Relaxed structures from a DFT study of these cases:
- HfCl4 adsorbed on a full inhibitor layer of butylphosphonic acid (bound by BuPO3H2 + OH* → PC4H10O3* + H2O; 4.5 per nm²) on hydroxylated monoclinic ZrO2(-111), with 4.5 bridging OH per nm²
- the reaction [C4H10O3P]H* + HfCl4 → [C4H10O3P]HfCl3* + HCl at a full inhibitor layer of butylphosphonic acid (bound by BuPO3H2 + OH* → PC4H10O3* + H2O; 4.5 per nm²) on hydroxylated monoclinic ZrO2(-111), with 4.5 bridging OH per nm²
- the reaction O-H* + HfCl4 → O-HfCl3* + HCl at a full inhibitor layer of butylphosphonic acid (bound by BuPO3H2 + OH* → PC4H10O3* + H2O; 4.5 per nm²) on hydroxylated monoclinic ZrO2(-111), with 4.5 bridging OH per nm²
- HfCl4 adsorbed on a full inhibitor layer of butylphosphonic acid (bound by BuPO3H2 + OH* → PC4H10O3* + H2O; 4.5 per nm²), less one molecule per cell, on hydroxylated monoclinic ZrO2(-111), with 4.5 bridging OH per nm²
- the reaction [C4H10O3P]H* + HfCl4 → [C4H10O3P]HfCl3* + HCl at a full inhibitor layer of butylphosphonic acid (bound by BuPO3H2 + OH* → PC4H10O3* + H2O; 4.5 per nm²), less one molecule per cell, on hydroxylated monoclinic ZrO2(-111), with 4.5 bridging OH per nm²
- the reaction O-H* + HfCl4 → O-HfCl3* + HCl at a full inhibitor layer of butylphosphonic acid (bound by BuPO3H2 + OH* → PC4H10O3* + H2O; 4.5 per nm²), less one molecule per cell, on hydroxylated monoclinic ZrO2(-111), with 4.5 bridging OH per nm²

They can include metastable forms and reference structures, such as a clean host or a free molecule. Learned potentials proposed many of the starting structures, and made any amorphous part.

A slab (C24H66O90P6Zr36), relaxed in r2SCAN+rVV10 with the first 45 atoms held:
222
Lattice="11.9703 0 0 -4.9808 11.1149 0 0 0 32.5" pbc="T T F"
H 0.136 2.003 6.001
H 6.455 5.707 6.001
H 0.808 9.414 6
H 7.439 2.711 6.131
H 1.79 6.416 6.131
H -3.862 10.115 6.135
O -0.314 2.757 6.399
O 6.005 6.461 6.4
O 0.357 10.167 6.4
O 7.946 3.331 6.665
O 2.297 7.037 6.664
O -3.355 10.739 6.665
O 10.665 0.424 7.316
O 5.014 4.129 7.315
O -0.636 7.834 7.316
O 4.149 0.677 7.63
O 8.146 0.699 7.563
Zr 9.684 2.355 7.648
O -1.501 4.382 7.631
O 2.496 4.404 7.561
Zr 4.033 6.059 7.648
O -3.155 8.109 7.562
O 4.819 8.087 7.63
Zr -1.617 9.764 7.648
Zr 3.741 2.632 8.046
Zr -1.91 6.337 8.046
Zr 4.411 10.042 8.046
Zr 6.226 0.108 8.101
Zr 0.575 3.813 8.1
Zr 6.894 7.518 8.101
O 1.751 2.014 8.175
O 8.07 5.719 8.178
O 2.42 9.424 8.178
Zr 0.501 0.4 8.405
Zr 6.821 4.106 8.405
Zr 1.17 7.811 8.405
O 5.89 2.14 8.743
O 0.24 5.845 8.743
O 6.559 9.55 8.743
O -0.659 2.231 9.026
O 5.661 5.936 9.027
O 0.01 9.641 9.027
O 8.57 3.07 9.241
O 2.919 6.775 9.241
O -2.731 10.48 9.241
O 3.806 3.038 9.981
O -1.844 6.717 9.99
O 4.465 10.437 9.977
O 6.672 0.192 10.314
O 1.029 3.911 10.323
O 7.352 7.594 10.315
O 0.24 0.31 10.538
O 6.568 4.022 10.543
O 0.909 7.724 10.536
Zr 5.554 2.049 10.881
Zr -0.11 5.753 10.892
Zr 6.211 9.448 10.861
O 4.914 7.867 11.014
O 4.248 0.471 11.051
Zr -0.258 2.337 11.149
O -1.404 4.159 11.061
Zr 6.064 6.041 11.135
Zr 0.389 9.751 11.146
Zr 2.973 7.262 11.243
Zr -2.682 10.959 11.239
Zr 8.619 3.521 11.267
O 9.767 1.718 11.436
O 4.104 5.466 11.432
O -1.552 9.15 11.417
Zr 8.427 0.162 11.584
Zr 2.802 3.878 11.58
Zr -2.837 7.555 11.596
O 1.824 1.874 11.815
O 8.134 5.563 11.861
O 2.422 9.284 11.853
O 7.306 1.983 12.103
O 1.679 5.715 12.104
O -3.98 9.387 12.068
O 4.537 2.965 12.446
O 5.121 10.224 12.434
O -1.113 6.615 12.486
O -0.132 2.835 13.178
O 6.156 6.508 13.17
O 0.419 10.168 13.226
O 8.923 3.64 13.439
O -2.323 11.092 13.441
O 3.339 7.473 13.481
O 8.101 0.017 13.692
O 2.468 3.751 13.714
O -3.192 7.501 13.702
O 0.165 0.182 13.826
Zr 1.537 1.748 13.939
Zr 7.891 5.437 13.973
Zr 2.127 9.186 13.963
O 0.881 7.589 14.149
Zr -3.654 9.508 14.242
O 6.544 3.893 14.286
Zr 2.031 5.779 14.311
Zr 5.24 10.826 14.395
O 5.672 1.465 14.464
Zr 7.648 2.043 14.467
Zr 4.566 3.347 14.461
Zr -1.321 3.632 14.645
Zr -1.11 7.085 14.553
O 6.412 8.924 14.65
O 0.169 5.09 14.665
Zr 5.055 7.276 14.672
O 9.765 1.67 14.76
O 4.095 5.406 14.841
Zr -0.68 11.004 14.773
O -2.329 5.471 15.01
O -1.629 9.1 14.983
O 3.26 1.752 15.15
O 3.912 9.168 15.294
O 6.957 6.345 15.691
O 0.536 1.897 15.833
O 1.211 9.821 15.808
O -3.552 10.663 16.138
O 7.494 0.794 16.268
O 8.182 3.296 16.338
H 3.937 9.185 16.261
H 2.837 2.225 16.441
O 1.982 6.366 16.399
O 5.951 11.098 16.484
P 0.382 0.571 16.634
O -0.509 6.939 16.641
O -1.362 3.557 16.785
O 4.957 3.573 16.763
P 1.442 10.994 16.81
O 4.977 0.408 16.938
O 5.14 7.341 16.917
P 6.486 6.66 17.117
H 9.852 1.031 17.299
P 0.732 6.342 17.288
O 2.68 2.706 17.355
P 9.262 3.118 17.39
H -0.207 4.337 17.38
H 5.968 4.597 17.405
H 7.853 8.562 17.416
O 0.505 4.885 17.823
O 9.441 1.661 17.949
P 4.021 3.226 17.917
O 6.406 5.34 17.942
H 8.613 7.092 17.996
C 7.671 7.652 17.996
H 3.106 8.758 17.989
H 4.086 10.228 18.006
H 4.845 1.349 18.205
H 2.711 0.407 18.434
C 0.608 0.918 18.391
H 3.77 5.499 18.443
H 0.664 2.005 18.481
C 3.27 9.705 18.515
C 2.004 10.554 18.455
H 0.889 8.272 18.602
H 8.646 5.024 18.653
O 4.687 2.132 18.827
C 1.043 7.217 18.823
H 7.168 0.419 18.911
H 11.661 0.598 18.891
C 9.015 4.031 18.908
C 3.6 4.576 19.008
H 1.182 10.096 19.012
C 1.822 0.267 19.05
H 2.516 4.488 19.139
H 2.09 7.085 19.104
H -3.313 10.302 19.11
H 10.022 4.152 19.327
C 7.202 7.98 19.425
H 6.73 8.968 19.423
H 7.111 3.176 19.491
H -0.918 6.784 19.622
H 6.426 7.275 19.75
C 8.105 3.342 19.922
H 4.546 8.694 19.894
C 3.708 9.394 19.944
C 0.125 6.772 19.961
H 8.516 2.353 20.143
H -2.802 8.547 20.103
H 9.866 0.081 20.237
H 5.388 4.686 20.211
H 0.348 5.731 20.212
H 2.242 1.916 20.347
C 2.065 0.838 20.442
C 4.309 4.598 20.359
H 8.698 6.919 20.532
C 8.324 7.945 20.454
H 2.897 8.87 20.46
H 4.156 0.301 20.581
H 3.986 6.693 20.69
C 4.115 10.617 20.755
H 8.249 0.169 20.93
H 4.14 3.649 20.877
H 1.153 0.733 21.043
H 7.45 5.068 21.03
H -0.074 8.657 20.985
C 3.239 0.191 21.163
C 7.978 4.126 21.222
C 3.816 5.751 21.223
C 0.262 7.638 21.208
H -1.917 10.239 21.323
H 2.73 5.667 21.352
H 1.32 7.718 21.479
H 8.979 4.404 21.575
H 7.501 9.476 21.743
H 4.507 10.324 21.731
C 7.849 8.441 21.812
H 6.267 3.018 21.958
H 3.41 0.646 22.141
H -1.569 6.93 22.13
H 7.013 7.838 22.177
C 7.257 3.328 22.3
C -0.518 7.074 22.388
H 7.818 2.424 22.547
H 5.58 5.892 22.472
C 4.497 5.8 22.583
H -3.33 8.406 22.562
H -0.119 6.1 22.684
H 7.13 3.905 23.217
H 4.304 4.888 23.152
H 4.149 6.647 23.177
H -0.473 7.733 23.257

A slab (C24H66O90P6Zr36), relaxed in r2SCAN+rVV10 with the first 45 atoms held:
222
Lattice="11.9703 0 0 -4.9808 11.1149 0 0 0 32.5" pbc="T T F"
H 0.136 2.003 6.001
H 6.455 5.707 6.001
H 0.808 9.414 6
H 7.439 2.711 6.131
H 1.79 6.416 6.131
H -3.862 10.115 6.135
O -0.314 2.757 6.399
O 6.005 6.461 6.4
O 0.357 10.167 6.4
O 7.946 3.331 6.665
O 2.297 7.037 6.664
O -3.355 10.739 6.665
O 10.665 0.424 7.316
O 5.014 4.129 7.315
O -0.636 7.834 7.316
O 4.149 0.677 7.63
O 8.146 0.699 7.563
Zr 9.684 2.355 7.648
O -1.501 4.382 7.631
O 2.496 4.404 7.561
Zr 4.033 6.059 7.648
O -3.155 8.109 7.562
O 4.819 8.087 7.63
Zr -1.617 9.764 7.648
Zr 3.741 2.632 8.046
Zr -1.91 6.337 8.046
Zr 4.411 10.042 8.046
Zr 6.226 0.108 8.101
Zr 0.575 3.813 8.1
Zr 6.894 7.518 8.101
O 1.751 2.014 8.175
O 8.07 5.719 8.178
O 2.42 9.424 8.178
Zr 0.501 0.4 8.405
Zr 6.821 4.106 8.405
Zr 1.17 7.811 8.405
O 5.89 2.14 8.743
O 0.24 5.845 8.743
O 6.559 9.55 8.743
O -0.659 2.231 9.026
O 5.661 5.936 9.027
O 0.01 9.641 9.027
O 8.57 3.07 9.241
O 2.919 6.775 9.241
O -2.731 10.48 9.241
O 3.803 3.034 9.979
O -1.848 6.71 9.989
O 4.462 10.431 9.981
O 6.673 0.188 10.317
O 1.026 3.913 10.325
O 7.349 7.591 10.314
O 0.238 0.312 10.54
O 6.567 4.022 10.542
O 0.91 7.722 10.537
Zr 5.551 2.046 10.881
Zr -0.108 5.754 10.891
Zr 6.209 9.449 10.862
O 4.918 7.868 11.036
O 4.25 0.467 11.066
O -1.403 4.16 11.073
Zr 6.064 6.041 11.14
Zr 0.397 9.745 11.144
Zr -0.261 2.34 11.152
Zr 2.972 7.258 11.248
Zr -2.684 10.949 11.232
Zr 8.616 3.521 11.262
O 9.764 1.72 11.429
O 4.102 5.468 11.423
O -1.553 9.144 11.405
Zr 8.431 0.159 11.594
Zr 2.802 3.885 11.58
Zr -2.841 7.554 11.592
O 1.824 1.873 11.81
O 8.126 5.562 11.867
O 2.439 9.276 11.857
O 7.309 1.981 12.103
O 1.678 5.718 12.114
O -3.991 9.384 12.069
O 4.537 2.978 12.433
O 5.143 10.255 12.445
O -1.113 6.617 12.479
O -0.142 2.819 13.197
O 6.139 6.477 13.19
O 0.441 10.144 13.215
O 8.906 3.636 13.435
O -2.357 11.055 13.412
O 3.347 7.466 13.502
O 8.108 0.004 13.708
O 2.456 3.753 13.707
O -3.205 7.493 13.693
O 0.176 0.184 13.91
Zr 1.559 1.737 13.918
Zr 7.876 5.43 13.983
Zr 2.141 9.171 13.976
O 0.887 7.578 14.155
O 6.535 3.891 14.344
Zr 2.02 5.768 14.35
Zr -3.659 9.486 14.256
O 5.685 1.452 14.407
Zr 5.244 10.811 14.417
Zr 7.646 2.044 14.456
Zr 4.537 3.315 14.459
Zr -1.117 7.097 14.535
Zr -1.345 3.641 14.639
O 6.39 8.914 14.645
O 0.155 5.081 14.687
Zr 5.054 7.257 14.701
Zr -0.693 11.016 14.705
O 9.782 1.658 14.767
O 4.076 5.39 14.877
O -1.625 9.103 14.934
O -2.33 5.477 15.006
O 3.28 1.719 15.057
O 3.923 9.153 15.334
O 7.007 6.402 15.711
O 0.706 1.836 15.931
O 1.309 9.78 15.861
O -3.564 10.529 16.214
O 7.424 0.862 16.28
O 8.282 3.318 16.28
H 3.888 9.161 16.299
O 1.896 6.352 16.446
O 10.956 0.006 16.542
O -0.555 7.073 16.617
P 0.437 0.494 16.698
H 1.775 2.728 16.678
O 4.817 3.41 16.733
O 4.901 0.325 16.817
O -1.271 3.5 16.79
P 1.41 11.009 16.799
O 5.11 7.218 16.944
O 2.302 3.451 17.139
P 6.449 6.519 17.139
H 9.927 1.008 17.299
H 5.844 4.418 17.254
P 0.645 6.465 17.322
P 9.324 3.095 17.36
H -0.289 4.47 17.461
H 4.283 1.158 17.783
P 3.704 3.227 17.757
O 6.364 5.111 17.782
O 9.446 1.638 17.915
O 0.259 5.107 18.003
H 8.569 7.112 18.017
H 7.439 8.46 18.04
C 7.536 7.391 18.256
H 3.987 10.475 18.292
C 0.735 0.962 18.405
O 3.827 1.833 18.435
H 1.144 8.447 18.435
H 1.82 0.947 18.534
H 0.437 2.015 18.463
C 1.852 10.749 18.515
H 9.144 5.066 18.639
H 3.696 5.415 18.594
H 3.109 8.985 18.571
C 1.033 7.424 18.781
H 6.883 0.667 18.885
C 9.003 4.005 18.866
C 3.158 10.04 18.853
H 1.005 10.286 19.027
H 7.944 3.871 19.101
C 3.799 4.431 19.067
H 2.009 7.091 19.148
H 7.243 10.238 19.437
C 0.065 0.196 19.535
H 10.951 0.333 19.482
H 4.813 4.379 19.471
H -0.979 7.688 19.504
C 7.175 7.058 19.71
H -1.035 3.747 19.809
H 1.765 4.389 19.782
H 7.255 5.978 19.856
C -0.013 7.343 19.892
H 6.124 7.304 19.886
C 9.879 3.569 20.042
H 9.768 2.491 20.192
C 2.772 4.229 20.18
H -0.151 6.295 20.181
H 5.397 9.252 20.375
C 3.433 10.157 20.353
H 2.814 3.196 20.542
H 8.765 0.059 20.567
H -2.885 7.439 20.591
H 4.074 8.119 20.649
H -3.936 8.832 20.598
C 8.048 7.748 20.746
H 0.47 9.214 20.84
H 1.663 0.484 20.945
C 0.59 0.706 20.877
H 0.51 1.8 20.88
C 4.428 9.132 20.86
H 2.491 10.042 20.897
H 3.038 6.211 20.964
C 0.381 8.16 21.119
H -2.25 5.364 21.218
C 9.509 4.295 21.329
C 3.037 5.182 21.341
H 1.38 7.847 21.445
H 8.427 4.213 21.487
H 4.047 5.005 21.73
H 4.583 9.217 21.937
H 10.768 0.363 22.044
H -1.561 8.489 22.025
C 11.838 0.149 22.094
H 1.01 5.265 22.086
C 7.608 7.411 22.164
H 6.972 10.181 22.169
H 7.668 6.335 22.345
H 6.572 7.716 22.33
C -0.6 8.038 22.277
H -0.647 3.752 22.388
C 10.242 3.738 22.542
C 2.014 5.051 22.458
H -0.781 6.991 22.536
H 9.954 2.7 22.727
H 2.009 4.038 22.867
H 8.228 7.909 22.912
H 0.252 0.59 23.016
H -0.223 8.542 23.17
H 2.218 5.742 23.278
H 10.026 4.312 23.444

A slab (C24Cl4H66HfO90P6Zr36), relaxed in r2SCAN+rVV10 with the first 45 atoms held:
227
Lattice="11.9703 0 0 -4.9808 11.1149 0 0 0 32.5" pbc="T T F"
H 0.136 2.003 6.001
H 6.455 5.707 6.001
H 0.808 9.414 6
H 7.439 2.711 6.131
H 1.79 6.416 6.131
H -3.862 10.115 6.135
O -0.314 2.757 6.399
O 6.005 6.461 6.4
O 0.357 10.167 6.4
O 7.946 3.331 6.665
O 2.297 7.037 6.664
O -3.355 10.739 6.665
O 10.665 0.424 7.316
O 5.014 4.129 7.315
O -0.636 7.834 7.316
O 4.149 0.677 7.63
O 8.146 0.699 7.563
Zr 9.684 2.355 7.648
O -1.501 4.382 7.631
O 2.496 4.404 7.561
Zr 4.033 6.059 7.648
O -3.155 8.109 7.562
O 4.819 8.087 7.63
Zr -1.617 9.764 7.648
Zr 3.741 2.632 8.046
Zr -1.91 6.337 8.046
Zr 4.411 10.042 8.046
Zr 6.226 0.108 8.101
Zr 0.575 3.813 8.1
Zr 6.894 7.518 8.101
O 1.751 2.014 8.175
O 8.07 5.719 8.178
O 2.42 9.424 8.178
Zr 0.501 0.4 8.405
Zr 6.821 4.106 8.405
Zr 1.17 7.811 8.405
O 5.89 2.14 8.743
O 0.24 5.845 8.743
O 6.559 9.55 8.743
O -0.659 2.231 9.026
O 5.661 5.936 9.027
O 0.01 9.641 9.027
O 8.57 3.07 9.241
O 2.919 6.775 9.241
O -2.731 10.48 9.241
O 3.8 3.03 9.984
O -1.844 6.721 9.987
O 4.467 10.435 9.977
O 6.671 0.19 10.314
O 1.025 3.909 10.32
O 7.353 7.601 10.319
O 0.239 0.312 10.536
O 6.566 4.021 10.545
O 0.908 7.718 10.536
Zr 5.549 2.05 10.885
Zr -0.108 5.75 10.888
Zr 6.211 9.451 10.863
O 4.918 7.865 11.022
O 4.251 0.472 11.064
Zr -0.266 2.339 11.144
O -1.406 4.159 11.061
Zr 6.066 6.043 11.141
Zr 0.399 9.741 11.133
Zr 2.978 7.248 11.244
Zr -2.681 10.965 11.239
Zr 8.616 3.524 11.267
O 9.761 1.719 11.428
O 4.105 5.459 11.425
O -1.55 9.159 11.421
Zr 8.429 0.158 11.584
Zr 2.799 3.873 11.588
Zr -2.837 7.561 11.593
O 1.804 1.879 11.821
O 2.441 9.269 11.84
O 8.132 5.569 11.858
O 7.303 1.98 12.104
O 1.68 5.702 12.108
O -3.974 9.404 12.073
O 4.53 2.98 12.449
O 5.124 10.235 12.436
O -1.114 6.614 12.472
O -0.162 2.819 13.195
O 6.148 6.491 13.181
O 0.444 10.127 13.204
O 8.906 3.642 13.432
O 2.662 0.026 13.463
O 3.356 7.445 13.491
O 8.089 0.002 13.691
O 2.471 3.732 13.733
O -3.197 7.502 13.691
O 0.158 0.186 13.839
Zr 1.474 1.761 13.946
Zr 7.889 5.445 13.976
Zr 2.162 9.153 13.954
O 0.89 7.569 14.135
O 6.527 3.903 14.279
Zr 2.022 5.766 14.334
Zr -3.659 9.51 14.255
O 5.618 1.469 14.396
Zr 7.623 2.039 14.443
Zr 5.23 10.819 14.406
Zr 4.582 3.37 14.471
Zr -1.107 7.075 14.531
O 6.412 8.924 14.631
O 9.748 1.655 14.742
Zr -1.36 3.634 14.673
O 0.157 5.068 14.652
Zr 5.075 7.27 14.708
Zr -0.648 10.935 14.716
O 4.096 5.39 14.89
O -1.622 9.089 14.942
O -2.326 5.475 15.003
O 3.225 1.755 15.241
O 3.929 9.157 15.301
O 7.004 6.385 15.693
O 1.275 9.792 15.778
O 0.597 1.872 15.893
O 7.372 0.867 16.228
H 3.04 1.872 16.199
O 8.233 3.346 16.232
O -3.572 10.615 16.153
H 3.907 9.182 16.269
O 1.923 6.343 16.402
O 5.945 11.107 16.491
O -0.556 6.957 16.606
P 0.386 0.539 16.681
O 4.887 0.277 16.823
O 4.994 3.405 16.775
O -1.342 3.494 16.803
P 1.397 10.986 16.782
O 5.179 7.332 16.911
P 6.523 6.645 17.14
H 9.798 1.009 17.251
H 6.001 4.562 17.302
P 0.672 6.388 17.299
P 9.237 3.104 17.356
H -0.265 4.38 17.439
H 3.796 1.063 17.728
H -3.291 7.463 17.664
O 9.311 1.627 17.857
O 3.279 1.912 17.87
O 0.423 4.954 17.886
O 6.411 5.281 17.871
H 3.052 8.754 17.948
H 7.421 8.642 17.983
H 4.078 10.194 17.965
P 4.375 3.031 18.117
H 2.944 4.916 18.136
C 7.688 7.588 18.117
C 0.668 0.87 18.429
H 1 8.39 18.412
C 1.992 10.59 18.408
H 0.763 1.956 18.513
C 3.234 9.704 18.463
H 9.267 5.036 18.626
H 1.656 0.467 18.662
H 7.208 0.455 18.836
C 1.011 7.358 18.754
C 8.958 4.011 18.858
C 3.512 4.373 18.894
H 1.175 10.183 19.005
O 5.387 2.471 19.122
H 7.891 4.039 19.079
H 2.031 7.132 19.077
H 10.673 0.831 19.338
H 4.302 5.038 19.257
H 6.49 10.397 19.321
C 11.641 0.352 19.463
H 5.511 8.513 19.46
C 7.701 7.184 19.608
H 4.211 7.349 19.636
H -0.969 7.513 19.603
H 1.634 3.658 19.653
H 8.361 6.331 19.74
H -1.18 3.311 19.813
H 6.718 6.827 19.918
C 0.029 7.181 19.913
C 3.619 9.417 19.911
C 4.614 8.285 20.034
C 9.731 3.455 20.061
C 2.623 3.898 20.052
H -0.055 6.118 20.154
H 9.329 2.467 20.3
H -2.802 8.598 20.328
Cl 4.008 0.084 20.405
H 7.527 9.184 20.36
H 4.029 10.328 20.352
H 2.972 2.942 20.481
C 8.136 8.3 20.545
H 2.718 9.189 20.482
H 2.292 5.898 20.72
C 0.189 0.627 20.874
H 0.592 9.013 20.897
H 1.172 0.163 21.005
H 0.358 1.706 20.978
H -1.744 5.247 21.149
H 4.907 8.113 21.071
Hf 5.31 1.997 21.154
C 2.499 4.924 21.169
C 0.477 7.955 21.151
C 9.601 4.359 21.286
Cl 6.022 4.274 21.45
H 8.572 4.716 21.354
H 1.47 7.6 21.448
H 0.431 4.539 21.661
H 3.459 5.02 21.681
Cl 7.268 0.908 21.759
H 10.231 0.642 21.872
H 6.063 10.19 21.904
C 11.205 0.155 21.961
C 7.984 7.888 22.003
H -1.414 8.35 22.119
C 1.403 4.568 22.157
H 8.594 7.014 22.239
H 6.946 7.628 22.223
C -0.476 7.84 22.329
H -1.047 3.151 22.531
H 1.582 3.587 22.603
C 9.953 3.647 22.585
H -0.7 6.796 22.565
H -3.692 8.695 22.677
H 9.204 2.886 22.814
H 11.597 0.379 22.954
H 1.343 5.296 22.968
Cl 3.985 2.123 23.09
H -0.047 8.298 23.222
H 9.983 4.346 23.423

A slab (C24Cl3H65HfO90P6Zr36), relaxed in r2SCAN+rVV10 with the first 45 atoms held:
225
Lattice="11.9703 0 0 -4.9808 11.1149 0 0 0 32.5" pbc="T T F"
H 0.136 2.003 6.001
H 6.455 5.707 6.001
H 0.808 9.414 6
H 7.439 2.711 6.131
H 1.79 6.416 6.131
H -3.862 10.115 6.135
O -0.314 2.757 6.399
O 6.005 6.461 6.4
O 0.357 10.167 6.4
O 7.946 3.331 6.665
O 2.297 7.037 6.664
O -3.355 10.739 6.665
O 10.665 0.424 7.316
O 5.014 4.129 7.315
O -0.636 7.834 7.316
O 4.149 0.677 7.63
O 8.146 0.699 7.563
Zr 9.684 2.355 7.648
O -1.501 4.382 7.631
O 2.496 4.404 7.561
Zr 4.033 6.059 7.648
O -3.155 8.109 7.562
O 4.819 8.087 7.63
Zr -1.617 9.764 7.648
Zr 3.741 2.632 8.046
Zr -1.91 6.337 8.046
Zr 4.411 10.042 8.046
Zr 6.226 0.108 8.101
Zr 0.575 3.813 8.1
Zr 6.894 7.518 8.101
O 1.751 2.014 8.175
O 8.07 5.719 8.178
O 2.42 9.424 8.178
Zr 0.501 0.4 8.405
Zr 6.821 4.106 8.405
Zr 1.17 7.811 8.405
O 5.89 2.14 8.743
O 0.24 5.845 8.743
O 6.559 9.55 8.743
O -0.659 2.231 9.026
O 5.661 5.936 9.027
O 0.01 9.641 9.027
O 8.57 3.07 9.241
O 2.919 6.775 9.241
O -2.731 10.48 9.241
O 3.8 3.031 9.984
O -1.844 6.719 9.986
O 4.467 10.435 9.976
O 6.67 0.191 10.315
O 1.027 3.91 10.321
O 7.351 7.599 10.317
O 0.239 0.312 10.537
O 6.566 4.022 10.544
O 0.908 7.717 10.538
Zr 5.548 2.051 10.885
Zr -0.106 5.749 10.886
Zr 6.212 9.45 10.861
O 4.917 7.865 11.022
O 4.25 0.472 11.064
Zr -0.262 2.338 11.148
O -1.403 4.159 11.061
Zr 6.062 6.042 11.139
Zr 0.395 9.744 11.141
Zr 2.977 7.25 11.246
Zr -2.682 10.966 11.242
Zr 8.619 3.525 11.262
O 9.764 1.718 11.43
O 4.103 5.461 11.426
O -1.553 9.157 11.421
Zr 8.429 0.158 11.579
Zr 2.8 3.872 11.59
Zr -2.839 7.562 11.587
O 1.809 1.879 11.825
O 2.437 9.271 11.841
O 8.13 5.568 11.857
O 7.306 1.983 12.1
O 1.679 5.702 12.118
O -3.977 9.401 12.069
O 4.534 2.983 12.448
O 5.125 10.232 12.432
O -1.113 6.614 12.469
O -0.151 2.826 13.192
O 6.142 6.487 13.183
O 0.435 10.131 13.212
O 8.908 3.64 13.428
O 2.656 0.019 13.465
O 3.352 7.451 13.493
O 8.095 0.004 13.684
O 2.475 3.73 13.736
O -3.199 7.502 13.686
O 0.157 0.183 13.836
Zr 1.495 1.757 13.959
Zr 7.889 5.441 13.97
Zr 2.149 9.163 13.954
O 0.886 7.57 14.147
O 6.529 3.906 14.294
Zr 2.02 5.768 14.337
Zr -3.661 9.511 14.25
O 5.63 1.472 14.381
Zr 7.629 2.042 14.424
Zr 5.231 10.819 14.398
Zr 4.574 3.355 14.475
Zr -1.117 7.084 14.516
O 6.405 8.921 14.634
O 9.758 1.659 14.741
Zr -1.347 3.63 14.661
O 0.167 5.066 14.667
Zr 5.069 7.268 14.703
Zr -0.657 10.958 14.752
O 4.084 5.394 14.899
O -1.628 9.092 14.948
O -2.322 5.471 14.987
O 3.231 1.743 15.249
O 3.925 9.154 15.301
O 7.021 6.395 15.696
O 1.275 9.804 15.786
O 0.567 1.865 15.872
O 7.422 0.866 16.206
O 8.258 3.351 16.243
O -3.591 10.605 16.155
H 3.083 1.862 16.27
H 3.901 9.194 16.267
O 1.9 6.372 16.432
O 5.931 11.103 16.501
O -0.602 6.946 16.599
P 0.377 0.54 16.669
O 4.917 0.365 16.801
O 5.011 3.433 16.77
O -1.309 3.516 16.809
P 1.396 11.032 16.754
O 5.169 7.282 16.927
P 6.515 6.596 17.136
H 9.827 1.006 17.247
P 9.274 3.107 17.345
H 5.96 4.495 17.292
P 0.637 6.421 17.301
H -0.233 4.401 17.476
O 2.984 2.222 17.685
H -3.309 7.392 17.749
O 6.431 5.22 17.844
O 9.354 1.635 17.862
H 2.999 8.79 17.948
P 4.159 3.08 17.993
O 0.4 5.012 17.956
H 7.408 8.585 18.024
H 4.054 10.206 17.955
H 3.104 5.19 18.199
C 7.654 7.527 18.162
H 0.833 8.482 18.319
C 0.654 0.885 18.415
C 1.985 10.651 18.391
H 0.672 1.975 18.499
C 3.203 9.737 18.46
H 1.678 0.566 18.618
H 9.223 5.048 18.617
C 0.902 7.473 18.72
H 7.233 0.517 18.788
C 8.985 4.007 18.856
C 3.628 4.537 18.902
H 1.162 10.265 18.997
O 5.138 2.398 19.093
H 7.918 3.976 19.085
H 1.926 7.334 19.073
H 10.677 0.739 19.335
H 4.512 5.073 19.254
H 6.548 10.336 19.266
C 11.664 0.292 19.44
H 5.438 8.481 19.411
H -1.104 7.541 19.517
C 7.596 7.106 19.645
H 4.109 7.364 19.621
H 1.772 3.772 19.675
H -1.092 3.524 19.806
H 8.246 6.248 19.798
H 6.595 6.752 19.904
C -0.095 7.295 19.867
C 3.594 9.448 19.905
C 9.808 3.506 20.046
C 4.552 8.283 20.011
C 2.726 4.134 20.067
H 9.55 2.462 20.235
H -0.121 6.243 20.169
H 4.046 10.343 20.335
H -2.958 8.532 20.42
H 7.357 9.076 20.449
H 2.693 9.255 20.491
H 3.132 3.258 20.614
H 2.074 6.098 20.557
C 7.986 8.204 20.619
H 0.282 9.217 20.775
C 0.212 0.541 20.853
H 1.171 0.03 20.983
H 0.431 1.611 20.96
Hf 5.362 2.178 20.984
H 4.866 8.104 21.042
C 2.499 5.243 21.079
C 0.279 8.161 21.07
H -1.95 5.308 21.206
C 9.545 4.326 21.307
H 8.471 4.52 21.391
H 1.309 7.927 21.357
Cl 7.372 1.14 21.459
H 3.458 5.579 21.479
H 0.588 4.563 21.81
C 11.212 0.111 21.944
H 10.263 0.644 21.856
Cl 3.751 0.79 21.911
H 6.014 10.156 21.888
Cl 5.621 4.204 22.09
C 7.829 7.755 22.066
H -1.63 8.346 22.082
C 1.573 4.819 22.204
H 8.468 6.899 22.294
H 6.797 7.453 22.263
C -0.624 7.981 22.28
H -0.926 3.273 22.486
C 10.019 3.635 22.58
H -0.7 6.928 22.564
H 1.96 3.939 22.727
H 9.39 2.772 22.804
H 8.079 8.556 22.765
H 11.614 0.316 22.939
H 1.441 5.613 22.941
H -0.238 8.532 23.139
H 9.979 4.308 23.438
